Relaxed crystal structures

YAg6F12 (R-3), relaxed in r2SCAN:
{"group": "R-3", "cell": {"a": 10.34, "c": 9.4}, "sites": [["Ag", "18f", 0.0383, 0.2513, 0.6462], ["Y", "3a", 0, 0, 0], ["F", "18f", 0.0103, 0.227, 0.3976], ["F", "18f", 0.0333, 0.1906, 0.8755]]}

Y(BF4)3 (P63/m), relaxed in r2SCAN:
{"group": "P6_3/m", "cell": {"a": 8.896, "c": 5.579}, "sites": [["Y", "2c", "1/3", "2/3", 0.25], ["B", "6h", 0.3838, 0.2918, 0.25], ["F", "6h", 0.4398, 0.4726, 0.25], ["F", "6h", 0.2124, 0.1919, 0.25], ["F", "12i", 0.4623, 0.2611, 0.0454]]}

Y(BF4)3 (R3c), relaxed in r2SCAN:
{"group": "R3c", "cell": {"a": 7.915, "c": 23.87}, "sites": [["Y", "6a", 0, 0, 0], ["B", "18b", 0.3127, 0.3462, 0.0577], ["F", "18b", 0.2357, 0.1441, 0.0702], ["F", "18b", 0.2042, 0.3371, 0.0088], ["F", "18b", 0.2524, 0.4285, 0.1015], ["F", "18b", 0.505, 0.4449, 0.0501]]}

Y(BF4)3 (P3121), relaxed in r2SCAN:
{"group": "P3_121", "cell": {"a": 9.354, "c": 10.691}, "sites": [["Y", "3a", 0.3707, 0, "1/3"], ["B", "3a", 0.0604, 0, "1/3"], ["B", "6c", 0.5906, 0.1019, 0.5525], ["F", "6c", 0.5533, 0.9695, 0.4676], ["F", "6c", 0.5236, 0.1893, 0.4865], ["F", "6c", 0.7653, 0.209, 0.5576], ["F", "6c", 0.5258, 0.0513, 0.6656], ["F", "6c", 0.1935, 0.0536, 0.4297], ["F", "6c", 0.0534, 0.1317, 0.2934]]}

Y(BF4)3 (Fm-3c), relaxed in r2SCAN:
{"group": "Fm-3c", "cell": {"a": 12.204}, "sites": [["Y", "8b", 0, 0, 0], ["B", "24c", 0.25, 0, 0], ["F", "96i", 0, 0.0907, 0.1796]]}

YTa(BF4)2F6 (P422), relaxed in r2SCAN:
{"group": "P422", "cell": {"a": 6.051, "c": 8.385}, "sites": [["Y", "1a", 0, 0, 0], ["Ta", "1b", 0, 0, 0.5], ["B", "2e", 0.5, 0, 0], ["F", "8p", 0.3578, 0.1254, 0.0961], ["F", "2g", 0, 0, 0.2633], ["F", "4k", 0.2191, 0.2191, 0.5]]}

YSb(BF4)2F6 (C2221), relaxed in r2SCAN:
{"group": "C222_1", "cell": {"a": 9.473, "b": 7.903, "c": 16.236}, "sites": [["Y", "4b", 0, 0.0533, 0.25], ["Sb", "4a", -0.0375, 0, 0], ["B", "8c", 0.2051, 0.3308, 0.2353], ["F", "8c", 0.1157, 0.2896, 0.3031], ["F", "8c", 0.8172, 0.1909, 0.3188], ["F", "8c", 0.8475, 0.8309, 0.2633], ["F", "8c", 0.3243, 0.981, 0.2996], ["F", "8c", -0.0368, -0.0261, 0.1218], ["F", "8c", -0.037, 0.7659, -0.0129], ["F", "4a", 0.1593, 0, 0], ["F", "4a", 0.7661, 0, 0]]}

Y(AsF6)(BF4)2 (P21/m), relaxed in r2SCAN:
{"group": "P2_1/m", "cell": {"a": 9.674, "b": 5.6, "c": 9.975, "beta": 127.26}, "sites": [["Y", "2e", 0.653, 0.25, 0.3312], ["As", "2e", 0.2158, 0.25, 0.3216], ["F", "2e", 0.4059, 0.25, 0.3323], ["F", "4f", 0.3298, 0.0333, 0.4907], ["F", "2e", 0.0544, 0.25, 0.3439], ["F", "4f", 0.1321, 0.0244, 0.1815], ["B", "2e", 0.1225, 0.25, 0.7023], ["F", "2e", 0.9393, 0.25, 0.591], ["F", "2e", 0.1873, 0.25, 0.8648], ["F", "4f", 0.1813, 0.0459, 0.6627], ["B", "2e", 0.6268, 0.25, 0.9422], ["F", "2e", 0.6039, 0.25, 0.0702], ["F", "2e", 0.7925, 0.25, 1.0034], ["F", "4f", 0.5353, 0.0463, 0.8374]]}

Y2Si(AsF6)4F6 (C2/m), relaxed in r2SCAN:
{"group": "C2/m", "cell": {"a": 20.194, "b": 6.014, "c": 10.016, "beta": 126.56}, "sites": [["Y", "4i", 0.1772, 0, 0.1491], ["Si", "2a", 0, 0, 0], ["F", "4i", 0.0437, 0, 0.8989], ["F", "8j", 0.0721, 0.1929, 0.1275], ["As", "4i", 0.1107, 0.5, 0.8282], ["F", "8j", 0.1715, 0.2936, -0.011], ["F", "4i", 0.1959, 0.5, 0.8127], ["F", "4i", 0.0434, 0.5, 0.8765], ["F", "8j", 0.0638, 0.2947, 0.6864], ["As", "4i", 0.3243, 0.5, 0.4291], ["F", "8j", 0.2419, 0.2972, 0.3155], ["F", "4i", 0.3008, 0.5, 0.5717], ["F", "4i", 0.3278, 0.5, 0.2636], ["F", "8j", 0.3924, 0.2901, 0.5309]]}

Y2Ti(AsF6)4F6 (C2/m), relaxed in r2SCAN:
{"group": "C2/m", "cell": {"a": 20.611, "b": 6, "c": 10.037, "beta": 126.17}, "sites": [["Y", "4i", 0.1797, 0, 0.1522], ["Ti", "2a", 0, 0, 0], ["F", "4i", 0.0527, 0, 0.899], ["F", "8j", 0.0817, 0.2056, 0.1391], ["As", "4i", 0.1142, 0.5, 0.8319], ["F", "8j", 0.1739, 0.2944, -0.0084], ["F", "4i", 0.1963, 0.5, 0.8127], ["F", "4i", 0.0487, 0.5, 0.8825], ["F", "8j", 0.0675, 0.2946, 0.6912], ["As", "4i", 0.3252, 0.5, 0.4309], ["F", "8j", 0.2455, 0.2954, 0.3196], ["F", "4i", 0.3016, 0.5, 0.5725], ["F", "4i", 0.3286, 0.5, 0.2658], ["F", "8j", 0.3921, 0.2907, 0.5325]]}

Y2TiSb4F30 (C2/m), relaxed in r2SCAN:
{"group": "C2/m", "cell": {"a": 20.96, "b": 6.189, "c": 10.189, "beta": 125.62}, "sites": [["Y", "4i", 0.1774, 0, 0.1544], ["Ti", "2a", 0, 0, 0], ["F", "4i", 0.0524, 0, 0.9014], ["F", "8j", 0.0798, 0.1991, 0.1371], ["Sb", "4i", 0.1114, 0.5, 0.8288], ["F", "8j", 0.172, 0.2831, 0.9973], ["F", "4i", 0.2008, 0.5, 0.8149], ["F", "4i", 0.0401, 0.5, 0.8818], ["F", "8j", 0.0625, 0.2819, 0.6771], ["Sb", "4i", 0.3279, 0.5, 0.4294], ["F", "8j", 0.2441, 0.2867, 0.3166], ["F", "4i", 0.3041, 0.5, 0.5849], ["F", "4i", 0.3253, 0.5, 0.2434], ["F", "8j", 0.3983, 0.2754, 0.5378]]}

Y2Ti(AsF6)4F6 (C2/m), relaxed in r2SCAN:
{"group": "C2/m", "cell": {"a": 22.394, "b": 5.397, "c": 12.175, "beta": 133.86}, "sites": [["Y", "4i", 0.162, 0, 0.0824], ["Ti", "2b", 0, 0.5, 0], ["F", "8j", 0.0612, 0.2462, 0.9999], ["F", "4i", 0.0787, 0.5, 0.2028], ["As", "4i", 0.1088, 0.5, 0.7815], ["F", "8j", 0.1596, 0.2734, 0.9345], ["F", "4i", 0.2044, 0.5, 0.8279], ["F", "4i", 0.0275, 0.5, 0.7654], ["F", "8j", 0.0721, 0.267, 0.657], ["As", "4i", 0.3009, 0.5, 0.3922], ["F", "8j", 0.218, 0.2646, 0.272], ["F", "4i", 0.2794, 0.5, 0.5009], ["F", "4i", 0.2973, 0.5, 0.2459], ["F", "8j", 0.3708, 0.2672, 0.4881]]}

Y2Ti(AsF6)4F6 (P-1), relaxed in r2SCAN:
{"group": "P-1", "cell": {"a": 11.63, "b": 5.164, "c": 12.909, "alpha": 88.17, "beta": 134.16, "gamma": 106.22}, "sites": [["Y", "2i", 0.3383, 0.1948, 0.0879], ["Ti", "1c", 0, 0.5, 0], ["F", "2i", 0.1535, 0.3876, 1.0109], ["F", "2i", 0.1113, 0.8693, 0.0111], ["F", "2i", 0.1548, 0.5774, 0.1977], ["As", "2i", 0.2024, 0.6136, 0.7827], ["F", "2i", 0.2874, 0.831, 0.9459], ["F", "2i", 0.3006, 0.3858, 0.9072], ["F", "2i", 0.4106, 0.783, 0.8556], ["F", "2i", 0.0215, 0.4438, 0.7384], ["F", "2i", 0.1356, 0.865, 0.6926], ["F", "2i", 0.1436, 0.4044, 0.6442], ["As", "2i", 0.5969, 0.7549, 0.3815], ["F", "2i", 0.44, 0.9168, 0.2519], ["F", "2i", 0.4217, 0.4321, 0.2953], ["F", "2i", 0.5911, 0.8403, 0.5021], ["F", "2i", 0.5538, 0.6375, 0.2224], ["F", "2i", 0.7508, 0.0539, 0.4361], ["F", "2i", 0.7343, 0.5835, 0.4847]]}
